Relaxed structures from a DFT study of the reaction O-H* + InCl3 → O-InCl2* + HCl (first ligand exchange) on α-cristobalite SiO2(101) with 4.9 single silanols per nm²

They can include metastable forms, forms that only their symmetry keeps from distorting, and reference structures, such as a clean host or a free molecule. Many lattices were held, and may come from another functional. Learned potentials proposed many of the starting structures, and made any amorphous part.

A slab (3 Cl, 16 H, 1 In, 64 O and 32 Si atoms), relaxed in r2SCAN+rVV10 with the first 40 atoms held:
116
Lattice="12.8567 0 0 -2.0524 12.6918 0 0 0 25" pbc="T T F"
H 7.08 2.814 6
H 3.353 5.987 6
H -0.375 9.16 6
H 8.755 12.333 6
H 1.73 0.184 6.474
H 10.859 3.357 6.474
H 7.132 6.53 6.474
H 3.405 9.703 6.474
O 5.86 1.102 7.332
O 2.133 4.275 7.332
O 11.262 7.448 7.332
O 7.535 10.621 7.332
Si 6.589 2.542 7.355
Si 2.862 5.715 7.355
Si -0.866 8.888 7.355
Si 8.264 12.061 7.355
Si 2.254 0.295 7.843
O 9.267 0.518 7.774
Si 11.383 3.467 7.843
O 5.539 3.691 7.774
Si 7.656 6.64 7.843
O 1.812 6.864 7.774
Si 3.929 9.813 7.843
O 10.941 10.037 7.774
O 0 2.816 7.898
O 9.129 5.989 7.898
O 5.402 9.162 7.898
O 1.675 12.335 7.898
Si 5.232 0.017 8.345
O 2.383 1.84 8.29
Si 1.505 3.19 8.345
O 11.512 5.013 8.29
Si 10.634 6.363 8.345
O 7.785 8.186 8.29
Si 6.907 9.536 8.345
O 4.058 11.358 8.29
O 7.806 2.577 8.414
O 4.078 5.75 8.414
O 0.351 8.923 8.414
O 9.481 12.096 8.414
Si 9.108 1.721 8.85
O 10.409 2.677 8.866
Si 5.379 4.895 8.858
O 6.682 5.849 8.865
Si 1.652 8.064 8.853
O 2.953 9.024 8.865
Si 10.776 11.236 8.851
O -0.773 12.188 8.867
O 5.252 0.636 9.838
O 1.52 3.828 9.827
O 10.666 7.008 9.819
O 6.916 10.184 9.822
O 8.928 1.142 10.348
O 1.479 7.467 10.343
O 10.532 10.654 10.336
O 5.195 4.353 10.372
O 9.182 5.35 11.215
Si 9.971 6.765 11.248
O 5.461 8.52 11.24
Si 4.576 0.433 11.287
O 0.099 2.156 11.262
Si 0.856 3.589 11.276
Si 6.259 9.931 11.265
O 1.676 11.75 11.292
O 3.61 1.683 11.608
O -0.173 4.79 11.607
O 8.953 7.978 11.554
O 5.227 11.124 11.619
Si 9.416 1.372 11.877
Si 5.667 4.561 11.911
Si 1.918 7.715 11.885
Si 11.038 10.838 11.863
O -0.354 10.185 12.026
O 10.879 0.756 12.137
O 9.516 2.938 12.245
O 7.136 3.947 12.156
O 3.393 7.119 12.176
O 2.042 9.295 12.192
O -1.67 12.4 12.246
O 5.778 6.128 12.31
O 5.747 0.417 12.413
Si 12.435 1.102 12.389
O 2.02 3.636 12.4
Si 8.689 4.318 12.373
O 11.117 6.778 12.389
Si 4.936 7.497 12.383
O 7.418 9.956 12.385
Si 1.161 10.637 12.353
Si -0.41 5.928 12.743
Si 8.728 9.07 12.734
Si 5.043 12.278 12.725
O 8.348 0.592 12.815
Si 3.346 2.786 12.768
O 0.854 6.932 12.812
O 10.004 10.059 12.836
O 4.613 3.788 12.863
O 8.936 5.007 13.827
O 5.199 8.236 13.845
O 1.348 11.319 13.814
O -0.191 1.752 13.86
O 8.342 8.317 14.118
H 0.712 1.711 14.206
O 2.982 2.065 14.178
H 9.839 4.954 14.173
O -0.77 5.239 14.172
H 6.12 8.185 14.175
O 4.858 11.519 14.183
H 8.744 7.465 14.324
H 3.478 1.287 14.457
H -0.265 4.471 14.458
H 1.366 10.732 14.584
H 4.505 12.097 14.9
Cl 2.276 8.514 15.343
In 4.271 9.723 15.598
Cl 6.241 9.101 16.654
Cl 3.415 11.718 16.683

A slab (3 Cl, 16 H, 1 In, 64 O and 32 Si atoms), relaxed in r2SCAN+rVV10 with the first 40 atoms held:
116
Lattice="12.8567 0 0 -2.0524 12.6918 0 0 0 25" pbc="T T F"
H 7.08 2.814 6
H 3.353 5.987 6
H -0.375 9.16 6
H 8.755 12.333 6
H 1.73 0.184 6.474
H 10.859 3.357 6.474
H 7.132 6.53 6.474
H 3.405 9.703 6.474
O 5.86 1.102 7.332
O 2.133 4.275 7.332
O 11.262 7.448 7.332
O 7.535 10.621 7.332
Si 6.589 2.542 7.355
Si 2.862 5.715 7.355
Si -0.866 8.888 7.355
Si 8.264 12.061 7.355
Si 2.254 0.295 7.843
O 9.267 0.518 7.774
Si 11.383 3.467 7.843
O 5.539 3.691 7.774
Si 7.656 6.64 7.843
O 1.812 6.864 7.774
Si 3.929 9.813 7.843
O 10.941 10.037 7.774
O 0 2.816 7.898
O 9.129 5.989 7.898
O 5.402 9.162 7.898
O 1.675 12.335 7.898
Si 5.232 0.017 8.345
O 2.383 1.84 8.29
Si 1.505 3.19 8.345
O 11.512 5.013 8.29
Si 10.634 6.363 8.345
O 7.785 8.186 8.29
Si 6.907 9.536 8.345
O 4.058 11.358 8.29
O 7.806 2.577 8.414
O 4.078 5.75 8.414
O 0.351 8.923 8.414
O 9.481 12.096 8.414
Si 9.108 1.719 8.855
O 10.408 2.678 8.865
Si 5.379 4.892 8.851
O 6.679 5.852 8.867
Si 1.654 8.066 8.856
O 2.955 9.024 8.865
Si 10.774 11.236 8.85
O -0.775 12.186 8.868
O 5.235 0.649 9.83
O 1.516 3.829 9.826
O 10.672 7.008 9.82
O 6.919 10.198 9.815
O 10.511 10.649 10.332
O 8.931 1.144 10.355
O 5.192 4.325 10.353
O 1.515 7.489 10.363
O 9.208 5.333 11.215
O 5.448 8.551 11.229
Si 4.574 0.445 11.29
O 0.095 2.156 11.268
Si 0.858 3.586 11.277
Si 9.986 6.753 11.25
Si 6.246 9.971 11.252
O 1.681 11.751 11.278
O 3.598 1.687 11.622
O -0.164 4.797 11.608
O 8.95 7.956 11.552
O 5.221 11.152 11.616
Si 9.406 1.354 11.893
Si 5.674 4.536 11.884
Si 1.929 7.741 11.911
Si 11.033 10.827 11.853
O -0.356 10.176 11.985
O 10.878 0.747 12.146
O 7.146 3.938 12.134
O 5.795 6.119 12.235
O -1.679 12.386 12.242
O 9.52 2.923 12.265
O 3.411 7.167 12.259
Si 4.973 7.487 12.343
O 2.038 9.312 12.256
O 5.753 0.444 12.395
Si 12.434 1.094 12.392
O 2.022 3.642 12.397
Si 8.698 4.303 12.369
O 11.132 6.784 12.392
O 7.411 9.958 12.372
Si 1.144 10.662 12.352
Si -0.394 5.93 12.747
Si 8.718 9.066 12.708
O 8.347 0.575 12.83
Si 3.348 2.794 12.784
O 0.87 6.938 12.829
O 10.004 10.034 12.832
Si 5.016 12.274 12.781
O 4.619 3.8 12.854
O 8.924 5.015 13.819
O 5.395 8.163 13.827
O 1.259 11.364 13.801
O -0.172 1.738 13.863
H 6.363 8.085 14.023
O 8.266 8.299 14.082
H 0.733 1.68 14.205
O 2.985 2.126 14.209
H 9.818 4.942 14.185
O -0.745 5.242 14.179
O 4.763 11.576 14.209
H 8.705 7.471 14.315
H -0.26 4.452 14.439
H 1.433 10.806 14.572
H 3.63 1.56 14.668
H 3.834 12.553 15.143
In 4.688 9.797 15.194
Cl 2.525 9.036 15.625
Cl 5.154 0.548 16.024
Cl 6.374 9.586 16.751

A slab (3 Cl, 16 H, 1 In, 64 O and 32 Si atoms), relaxed in r2SCAN+rVV10 with the first 40 atoms held:
116
Lattice="12.8567 0 0 -2.0524 12.6918 0 0 0 25" pbc="T T F"
H 7.08 2.814 6
H 3.353 5.987 6
H -0.375 9.16 6
H 8.755 12.333 6
H 1.73 0.184 6.474
H 10.859 3.357 6.474
H 7.132 6.53 6.474
H 3.405 9.703 6.474
O 5.86 1.102 7.332
O 2.133 4.275 7.332
O 11.262 7.448 7.332
O 7.535 10.621 7.332
Si 6.589 2.542 7.355
Si 2.862 5.715 7.355
Si -0.866 8.888 7.355
Si 8.264 12.061 7.355
Si 2.254 0.295 7.843
O 9.267 0.518 7.774
Si 11.383 3.467 7.843
O 5.539 3.691 7.774
Si 7.656 6.64 7.843
O 1.812 6.864 7.774
Si 3.929 9.813 7.843
O 10.941 10.037 7.774
O 0 2.816 7.898
O 9.129 5.989 7.898
O 5.402 9.162 7.898
O 1.675 12.335 7.898
Si 5.232 0.017 8.345
O 2.383 1.84 8.29
Si 1.505 3.19 8.345
O 11.512 5.013 8.29
Si 10.634 6.363 8.345
O 7.785 8.186 8.29
Si 6.907 9.536 8.345
O 4.058 11.358 8.29
O 7.806 2.577 8.414
O 4.078 5.75 8.414
O 0.351 8.923 8.414
O 9.481 12.096 8.414
Si 9.108 1.72 8.854
O 10.409 2.676 8.867
Si 5.379 4.895 8.858
O 6.683 5.848 8.865
Si 1.65 8.066 8.854
O 2.955 9.02 8.866
Si 10.776 11.236 8.851
O -0.774 12.189 8.867
O 5.23 0.626 9.845
O 1.525 3.828 9.824
O 10.66 7.004 9.823
O 6.966 10.185 9.815
O 10.532 10.651 10.335
O 8.924 1.147 10.357
O 5.193 4.36 10.373
O 1.452 7.504 10.356
O 0.104 2.128 11.238
O 9.235 5.303 11.226
O 5.492 8.476 11.161
Si 6.281 9.888 11.232
Si 4.568 0.389 11.302
Si 0.862 3.561 11.268
Si 9.995 6.735 11.263
O 1.69 11.689 11.28
O -0.173 4.756 11.605
O 8.954 7.922 11.602
O 5.232 11.079 11.55
O 3.612 1.63 11.674
Si 9.413 1.342 11.891
Si 5.671 4.56 11.912
Si 1.92 7.699 11.895
Si 11.039 10.821 11.863
O -0.356 10.163 12.022
O 10.885 0.739 12.135
O 7.143 3.949 12.141
O 3.407 7.108 12.114
O 9.494 2.897 12.304
O 5.783 6.123 12.33
Si 4.947 7.501 12.346
O 2.025 9.256 12.317
O -1.667 12.381 12.256
O 5.761 0.343 12.407
Si 12.443 1.086 12.379
O 2.024 3.601 12.387
Si 8.695 4.297 12.387
O 11.156 6.766 12.388
O 7.409 9.914 12.384
Si 1.153 10.62 12.382
Si -0.39 5.888 12.748
Si 5.056 12.212 12.679
O 8.362 0.514 12.818
Si 3.354 2.776 12.799
O 0.891 6.873 12.831
Si 8.729 9.044 12.752
O 9.996 10.044 12.829
O 4.624 3.777 12.857
O -0.175 1.762 13.839
O 8.928 5.012 13.833
O 5.154 8.325 13.754
O 1.299 11.361 13.807
H 4.917 10.369 13.989
O 4.893 11.343 14.103
H 0.72 1.689 14.203
O 2.981 2.144 14.241
H 9.827 4.95 14.189
O -0.753 5.182 14.168
H 6.024 8.218 14.169
O 8.362 8.326 14.164
H 8.711 7.44 14.322
H -0.329 4.342 14.377
H 1.499 10.878 14.624
H 3.676 1.694 14.744
Cl 5.776 1.443 15.722
In 4.348 11.925 16.181
Cl 2.619 10.37 16.511
Cl 6.332 11.531 17.295

A slab (3 Cl, 16 H, 1 In, 64 O and 32 Si atoms), relaxed in r2SCAN+rVV10 with the first 40 atoms held:
116
Lattice="12.8567 0 0 -2.0524 12.6918 0 0 0 25" pbc="T T F"
H 7.08 2.814 6
H 3.353 5.987 6
H -0.375 9.16 6
H 8.755 12.333 6
H 1.73 0.184 6.474
H 10.859 3.357 6.474
H 7.132 6.53 6.474
H 3.405 9.703 6.474
O 5.86 1.102 7.332
O 2.133 4.275 7.332
O 11.262 7.448 7.332
O 7.535 10.621 7.332
Si 6.589 2.542 7.355
Si 2.862 5.715 7.355
Si -0.866 8.888 7.355
Si 8.264 12.061 7.355
Si 2.254 0.295 7.843
O 9.267 0.518 7.774
Si 11.383 3.467 7.843
O 5.539 3.691 7.774
Si 7.656 6.64 7.843
O 1.812 6.864 7.774
Si 3.929 9.813 7.843
O 10.941 10.037 7.774
O 0 2.816 7.898
O 9.129 5.989 7.898
O 5.402 9.162 7.898
O 1.675 12.335 7.898
Si 5.232 0.017 8.345
O 2.383 1.84 8.29
Si 1.505 3.19 8.345
O 11.512 5.013 8.29
Si 10.634 6.363 8.345
O 7.785 8.186 8.29
Si 6.907 9.536 8.345
O 4.058 11.358 8.29
O 7.806 2.577 8.414
O 4.078 5.75 8.414
O 0.351 8.923 8.414
O 9.481 12.096 8.414
Si 1.651 8.062 8.848
Si 10.785 11.242 8.848
Si 9.1 1.717 8.852
O 10.408 2.668 8.867
Si 5.381 4.893 8.85
O 6.681 5.852 8.864
O 2.949 9.026 8.868
O -0.771 12.197 8.866
O 5.222 0.675 9.817
O 1.54 3.817 9.832
O 10.632 7.001 9.83
O 6.938 10.182 9.823
O 8.86 1.121 10.335
O 5.208 4.311 10.344
O 1.459 7.455 10.333
O 10.636 10.67 10.353
O 5.46 8.524 11.215
Si 4.596 0.486 11.284
O 0.035 2.219 11.262
Si 0.875 3.605 11.285
O 9.253 5.34 11.317
Si 10.006 6.773 11.302
Si 6.26 9.93 11.262
O 1.777 11.741 11.326
O 3.573 1.672 11.643
O -0.12 4.836 11.598
O 5.241 11.14 11.592
O 8.995 7.985 11.659
Si 9.391 1.307 11.854
Si 5.712 4.539 11.869
Si 1.971 7.66 11.855
Si 11.085 10.917 11.887
O 10.862 0.656 11.993
O 7.17 3.895 12.105
O 3.442 7.055 12.085
O 9.539 2.868 12.226
O 5.857 6.111 12.214
O 2.09 9.248 12.168
O -0.299 10.304 12.19
Si 12.367 1.133 12.338
Si 4.983 7.458 12.346
Si 1.265 10.606 12.338
O -1.641 12.482 12.261
O 5.8 0.506 12.356
O 2.017 3.597 12.429
Si 8.715 4.252 12.404
O 11.2 6.829 12.393
O 7.404 9.925 12.404
Si 5.014 12.273 12.729
O 8.381 0.515 12.849
Si 3.382 2.802 12.809
O 4.636 3.818 12.825
Si -0.355 5.945 12.76
O 0.935 6.923 12.845
Si 8.766 9.137 12.782
O 10.016 10.163 12.823
O 12.509 1.843 13.795
O 5.165 8.138 13.814
O 8.891 4.831 13.905
O 1.571 11.151 13.896
H 2.521 11.325 14.096
O 4.525 11.556 14.116
H 9.794 4.931 14.233
O -0.714 5.223 14.17
O 3.318 2.158 14.282
H 6.014 7.999 14.253
O 8.486 8.52 14.254
H -0.276 4.388 14.373
H 4.957 10.74 14.398
H 12.651 1.257 14.551
H 2.56 1.641 14.58
H 9.244 8.289 14.8
Cl -0.813 8.87 15.326
In 0.452 10.77 15.788
Cl 1.249 0.075 15.948
Cl 2.338 10.647 17.121

A slab (3 Cl, 16 H, 1 In, 64 O and 32 Si atoms), relaxed in r2SCAN+rVV10 with the first 40 atoms held:
116
Lattice="12.8567 0 0 -2.0524 12.6918 0 0 0 25" pbc="T T F"
H 7.08 2.814 6
H 3.353 5.987 6
H -0.375 9.16 6
H 8.755 12.333 6
H 1.73 0.184 6.474
H 10.859 3.357 6.474
H 7.132 6.53 6.474
H 3.405 9.703 6.474
O 5.86 1.102 7.332
O 2.133 4.275 7.332
O 11.262 7.448 7.332
O 7.535 10.621 7.332
Si 6.589 2.542 7.355
Si 2.862 5.715 7.355
Si -0.866 8.888 7.355
Si 8.264 12.061 7.355
Si 2.254 0.295 7.843
O 9.267 0.518 7.774
Si 11.383 3.467 7.843
O 5.539 3.691 7.774
Si 7.656 6.64 7.843
O 1.812 6.864 7.774
Si 3.929 9.813 7.843
O 10.941 10.037 7.774
O 0 2.816 7.898
O 9.129 5.989 7.898
O 5.402 9.162 7.898
O 1.675 12.335 7.898
Si 5.232 0.017 8.345
O 2.383 1.84 8.29
Si 1.505 3.19 8.345
O 11.512 5.013 8.29
Si 10.634 6.363 8.345
O 7.785 8.186 8.29
Si 6.907 9.536 8.345
O 4.058 11.358 8.29
O 7.806 2.577 8.414
O 4.078 5.75 8.414
O 0.351 8.923 8.414
O 9.481 12.096 8.414
Si 5.381 4.893 8.849
Si 10.782 11.242 8.847
Si 9.102 1.717 8.852
O 10.407 2.67 8.866
O 6.68 5.852 8.864
Si 1.651 8.062 8.85
O 2.949 9.026 8.867
O -0.769 12.193 8.867
O 5.224 0.649 9.829
O 1.55 3.827 9.825
O 10.634 7.003 9.829
O 6.937 10.182 9.824
O 8.869 1.121 10.334
O 5.209 4.308 10.343
O 1.463 7.465 10.34
O 10.609 10.673 10.349
O 0.054 2.196 11.222
O 5.447 8.537 11.214
Si 4.602 0.471 11.3
Si 0.874 3.591 11.269
O 9.237 5.35 11.308
Si 10.007 6.775 11.3
Si 6.257 9.937 11.262
O 1.776 11.733 11.372
O 3.588 1.674 11.635
O -0.135 4.81 11.583
O 5.247 11.154 11.597
O 9.005 7.992 11.66
Si 9.405 1.318 11.851
Si 5.717 4.548 11.863
Si 1.962 7.653 11.869
Si 11.066 10.915 11.88
O 10.877 0.674 11.998
O 7.169 3.898 12.115
O 3.441 7.06 12.1
O 9.547 2.882 12.212
O 5.858 6.121 12.198
O 2.067 9.237 12.213
O -0.326 10.272 12.154
Si 12.389 1.138 12.334
Si 4.982 7.467 12.345
O -1.633 12.476 12.256
O 5.8 0.506 12.381
O 2.02 3.592 12.411
Si 8.718 4.259 12.399
O 11.2 6.807 12.392
O 7.397 9.92 12.408
Si 1.227 10.591 12.359
Si 5.03 12.281 12.743
O 8.388 0.537 12.846
Si 3.385 2.81 12.784
O 4.641 3.829 12.83
Si -0.361 5.911 12.754
O 0.934 6.881 12.84
Si 8.762 9.137 12.786
O 10.004 10.17 12.832
O 12.542 1.875 13.771
O 5.184 8.13 13.817
O 8.901 4.836 13.9
O 1.423 11.129 13.934
O 4.582 11.573 14.143
O 3.198 2.114 14.235
H 9.806 4.927 14.225
O -0.716 5.164 14.154
H 6.053 8.022 14.225
H 2.344 11.316 14.209
H -0.349 4.281 14.291
O 8.478 8.512 14.256
H 5.021 10.759 14.412
H 0.037 1.337 14.498
H 9.237 8.255 14.79
H 3.895 2.227 14.884
Cl -0.747 8.613 15.301
In 0.177 10.705 15.761
Cl -1.472 12.364 15.927
Cl 2.041 10.942 17.125

A slab (3 Cl, 16 H, 1 In, 64 O and 32 Si atoms), relaxed in r2SCAN+rVV10 with the first 40 atoms held:
116
Lattice="12.8567 0 0 -2.0524 12.6918 0 0 0 25" pbc="T T F"
H 7.08 2.814 6
H 3.353 5.987 6
H -0.375 9.16 6
H 8.755 12.333 6
H 1.73 0.184 6.474
H 10.859 3.357 6.474
H 7.132 6.53 6.474
H 3.405 9.703 6.474
O 5.86 1.102 7.332
O 2.133 4.275 7.332
O 11.262 7.448 7.332
O 7.535 10.621 7.332
Si 6.589 2.542 7.355
Si 2.862 5.715 7.355
Si -0.866 8.888 7.355
Si 8.264 12.061 7.355
Si 2.254 0.294 7.843
O 9.266 0.518 7.774
Si 11.383 3.467 7.843
O 5.539 3.691 7.774
Si 7.656 6.64 7.843
O 1.812 6.864 7.774
Si 3.929 9.813 7.843
O 10.942 10.037 7.774
O 0 2.816 7.898
O 9.129 5.989 7.898
O 5.402 9.162 7.898
O 1.675 12.335 7.898
Si 5.232 0.017 8.345
O 2.383 1.84 8.29
Si 1.505 3.19 8.345
O 11.512 5.013 8.29
Si 10.634 6.363 8.345
O 7.785 8.186 8.29
Si 6.907 9.536 8.345
O 4.058 11.358 8.29
O 7.806 2.577 8.414
O 4.078 5.75 8.414
O 0.351 8.923 8.414
O 9.48 12.096 8.414
Si 1.644 8.065 8.849
Si 10.778 11.238 8.85
Si 9.109 1.72 8.854
O 10.41 2.675 8.867
Si 5.378 4.896 8.862
O 6.683 5.847 8.865
O 2.955 9.014 8.869
O -0.773 12.19 8.866
O 1.54 3.84 9.817
O 10.658 7.01 9.821
O 6.988 10.151 9.83
O 5.244 0.615 9.851
O 1.393 7.489 10.336
O 10.547 10.661 10.336
O 8.929 1.155 10.361
O 5.184 4.382 10.386
O 0.131 2.117 11.206
O 9.233 5.311 11.22
O 5.508 8.471 11.217
Si 4.604 0.364 11.315
Si 0.88 3.553 11.255
Si 10.001 6.74 11.265
Si 6.329 9.868 11.264
O 1.743 11.655 11.302
O -0.17 4.73 11.6
O 8.971 7.927 11.624
O 5.295 11.082 11.554
O 3.633 1.593 11.688
Si 9.432 1.361 11.89
Si 5.657 4.563 11.93
Si 1.895 7.65 11.863
Si 11.064 10.838 11.86
O 3.377 7.019 11.996
O -0.333 10.17 12.014
O 10.906 0.761 12.123
O 7.137 3.964 12.135
O 9.498 2.917 12.302
Si 4.881 7.484 12.335
O 2.033 9.199 12.303
O -1.635 12.398 12.254
O 5.8 0.326 12.42
Si 12.466 1.098 12.364
O 2.044 3.587 12.372
Si 8.689 4.312 12.382
O 5.737 6.118 12.399
O 11.171 6.747 12.38
O 7.437 9.871 12.432
Si 1.185 10.579 12.384
Si -0.392 5.853 12.749
Si 5.107 12.21 12.683
O 8.392 0.534 12.828
Si 3.358 2.747 12.798
O 0.895 6.833 12.836
Si 8.789 9.038 12.8
O 10.018 10.086 12.827
O 4.63 3.744 12.87
O 4.956 8.382 13.71
O -0.153 1.8 13.813
O 8.895 5.031 13.829
O 1.352 11.273 13.835
H 5.015 10.35 13.948
O 4.984 11.322 14.098
H 0.744 1.733 14.176
O 2.95 2.115 14.232
H 9.796 5.026 14.185
O -0.755 5.134 14.162
O 8.655 8.341 14.247
H -0.407 4.247 14.315
H 8.526 7.386 14.28
H 4.513 8.068 14.507
H 1.567 10.723 14.603
H 3.593 1.573 14.713
Cl 5.498 1.13 15.937
Cl 2.942 9.823 16.242
In 4.387 11.698 16.193
Cl 6.331 11.477 17.413

A slab (3 Cl, 16 H, 1 In, 64 O and 32 Si atoms), relaxed in r2SCAN+rVV10 with the first 40 atoms held:
116
Lattice="12.8567 0 0 -2.0524 12.6918 0 0 0 25" pbc="T T F"
H 7.08 2.814 6
H 3.353 5.987 6
H -0.375 9.16 6
H 8.755 12.333 6
H 1.73 0.184 6.474
H 10.859 3.357 6.474
H 7.132 6.53 6.474
H 3.405 9.703 6.474
O 5.86 1.102 7.332
O 2.133 4.275 7.332
O 11.262 7.448 7.332
O 7.535 10.621 7.332
Si 6.589 2.542 7.355
Si 2.862 5.715 7.355
Si -0.866 8.888 7.355
Si 8.264 12.061 7.355
Si 2.254 0.295 7.843
O 9.267 0.518 7.774
Si 11.383 3.467 7.843
O 5.539 3.691 7.774
Si 7.656 6.64 7.843
O 1.812 6.864 7.774
Si 3.929 9.813 7.843
O 10.941 10.037 7.774
O 0 2.816 7.898
O 9.129 5.989 7.898
O 5.402 9.162 7.898
O 1.675 12.335 7.898
Si 5.232 0.017 8.345
O 2.383 1.84 8.29
Si 1.505 3.19 8.345
O 11.512 5.013 8.29
Si 10.634 6.363 8.345
O 7.785 8.186 8.29
Si 6.907 9.536 8.345
O 4.058 11.358 8.29
O 7.806 2.577 8.414
O 4.078 5.75 8.414
O 0.351 8.923 8.414
O 9.481 12.096 8.414
Si 9.104 1.72 8.854
O 10.409 2.674 8.866
Si 5.373 4.89 8.851
O 6.68 5.843 8.867
Si 1.653 8.066 8.853
O 2.955 9.022 8.867
Si 10.782 11.241 8.857
O -0.771 12.194 8.865
O 5.257 0.658 9.823
O 1.566 3.843 9.812
O 10.636 6.973 9.846
O 6.926 10.172 9.825
O 5.126 4.303 10.333
O 8.908 1.157 10.356
O 1.468 7.493 10.356
O 10.596 10.706 10.372
O 0.096 2.131 11.159
Si 0.882 3.546 11.229
O 5.503 8.477 11.243
O 1.781 11.651 11.23
Si 4.595 0.39 11.265
O 9.143 5.347 11.278
Si 9.973 6.736 11.301
Si 6.266 9.908 11.27
O -0.168 4.735 11.548
O 3.554 1.578 11.605
O 5.234 11.106 11.607
O 9.019 7.979 11.673
Si 9.379 1.357 11.894
Si 5.637 4.475 11.859
Si 1.958 7.687 11.89
Si 11.074 10.907 11.911
O 7.099 3.816 12.016
O 10.866 0.768 12.114
O 3.429 7.083 12.133
O -0.311 10.294 12.14
Si 12.406 1.157 12.344
O 9.483 2.915 12.313
O 5.788 6.035 12.25
O 2.041 9.243 12.301
O -1.669 12.471 12.327
O 5.757 0.422 12.389
O 2.011 3.575 12.38
Si 8.607 4.276 12.378
O 11.162 6.686 12.411
Si 4.987 7.431 12.38
O 7.428 9.946 12.39
Si 1.24 10.642 12.387
Si -0.346 5.864 12.681
Si 5.018 12.239 12.749
O 8.35 0.534 12.832
Si 3.327 2.703 12.752
O 4.597 3.7 12.83
O 0.906 6.86 12.818
Si 8.758 9.122 12.8
O 10.026 10.126 12.858
O -0.239 1.983 13.751
O 8.748 5.017 13.804
O 5.223 8.099 13.844
O 1.473 11.352 13.835
H -0.474 4.014 13.979
O -0.504 4.988 14.101
H 0.631 1.874 14.166
O 2.953 1.992 14.165
H 6.116 8.023 14.21
O 8.389 8.489 14.242
H 2.37 11.285 14.195
O 4.656 11.538 14.172
H 3.316 1.115 14.339
H 5.103 10.715 14.399
H 8.941 4.526 14.618
H 9.084 8.033 14.741
Cl 11.155 7.743 15.742
In 11.776 5.528 16.183
Cl 10.06 3.951 16.473
Cl 0.88 5.126 17.336

A slab (2 Cl, 15 H, 1 In, 64 O and 32 Si atoms), relaxed in r2SCAN+rVV10 with the first 40 atoms held:
114
Lattice="12.8567 0 0 -2.0524 12.6918 0 0 0 25" pbc="T T F"
H 7.08 2.814 6
H 3.353 5.987 6
H -0.375 9.16 6
H 8.755 12.333 6
H 1.73 0.184 6.474
H 10.859 3.357 6.474
H 7.132 6.53 6.474
H 3.405 9.703 6.474
O 5.86 1.102 7.332
O 2.133 4.275 7.332
O 11.262 7.448 7.332
O 7.535 10.621 7.332
Si 6.589 2.542 7.355
Si 2.862 5.715 7.355
Si -0.866 8.888 7.355
Si 8.264 12.061 7.355
Si 2.254 0.295 7.843
O 9.267 0.518 7.774
Si 11.383 3.467 7.843
O 5.539 3.691 7.774
Si 7.656 6.64 7.843
O 1.812 6.864 7.774
Si 3.929 9.813 7.843
O 10.941 10.037 7.774
O 0 2.816 7.898
O 9.129 5.989 7.898
O 5.402 9.162 7.898
O 1.675 12.335 7.898
Si 5.232 0.017 8.345
O 2.383 1.84 8.29
Si 1.505 3.19 8.345
O 11.512 5.013 8.29
Si 10.634 6.363 8.345
O 7.785 8.186 8.29
Si 6.907 9.536 8.345
O 4.058 11.358 8.29
O 7.806 2.577 8.414
O 4.078 5.75 8.414
O 0.351 8.923 8.414
O 9.481 12.096 8.414
Si 1.646 8.065 8.849
Si 9.108 1.72 8.853
O 10.409 2.675 8.866
Si 5.378 4.896 8.858
O 6.683 5.847 8.865
O 2.956 9.014 8.868
Si 10.779 11.237 8.85
O -0.773 12.192 8.865
O 5.24 0.628 9.85
O 1.533 3.838 9.817
O 10.65 7.008 9.822
O 6.986 10.151 9.831
O 1.4 7.48 10.333
O 10.56 10.656 10.336
O 8.924 1.15 10.358
O 5.182 4.366 10.375
O 0.097 2.137 11.211
O 9.228 5.314 11.231
O 5.505 8.466 11.208
Si 4.57 0.362 11.297
Si 0.863 3.565 11.254
Si 9.993 6.745 11.268
Si 6.317 9.865 11.26
O 1.732 11.644 11.252
O 5.287 11.085 11.544
O -0.172 4.755 11.595
O 8.961 7.934 11.625
O 3.601 1.586 11.694
Si 9.418 1.353 11.89
Si 5.654 4.556 11.917
Si 1.901 7.661 11.859
Si 11.065 10.847 11.864
O 3.378 7.021 12.009
O -0.336 10.183 12.049
O 10.889 0.751 12.136
O 7.132 3.95 12.132
O -1.641 12.412 12.241
O 9.487 2.907 12.305
Si 4.887 7.479 12.337
O 2.048 9.216 12.268
O 5.753 0.317 12.428
Si 12.449 1.104 12.364
O 2.027 3.589 12.371
Si 8.681 4.306 12.385
O 5.742 6.11 12.373
O 11.161 6.761 12.384
O 7.42 9.877 12.437
Si 1.191 10.595 12.387
Si -0.394 5.876 12.747
Si 5.074 12.209 12.668
O 8.367 0.522 12.821
Si 3.343 2.753 12.798
O 0.89 6.859 12.833
Si 8.781 9.05 12.797
O 10.003 10.105 12.822
O 4.624 3.739 12.856
O 5.005 8.358 13.711
O -0.169 1.799 13.817
O 8.881 5.017 13.836
O 1.374 11.251 13.831
H 5.194 10.449 14.086
O 4.816 11.353 14.093
H 0.73 1.739 14.175
O 2.942 2.151 14.245
H 9.785 5.033 14.184
O -0.753 5.151 14.159
O 8.659 8.362 14.249
H -0.392 4.27 14.315
H 8.486 7.415 14.289
H 4.494 8.126 14.498
H 3.593 1.703 14.808
In 2.853 11.272 15.168
Cl 4.993 0.658 16.23
Cl 3.267 9.26 16.277
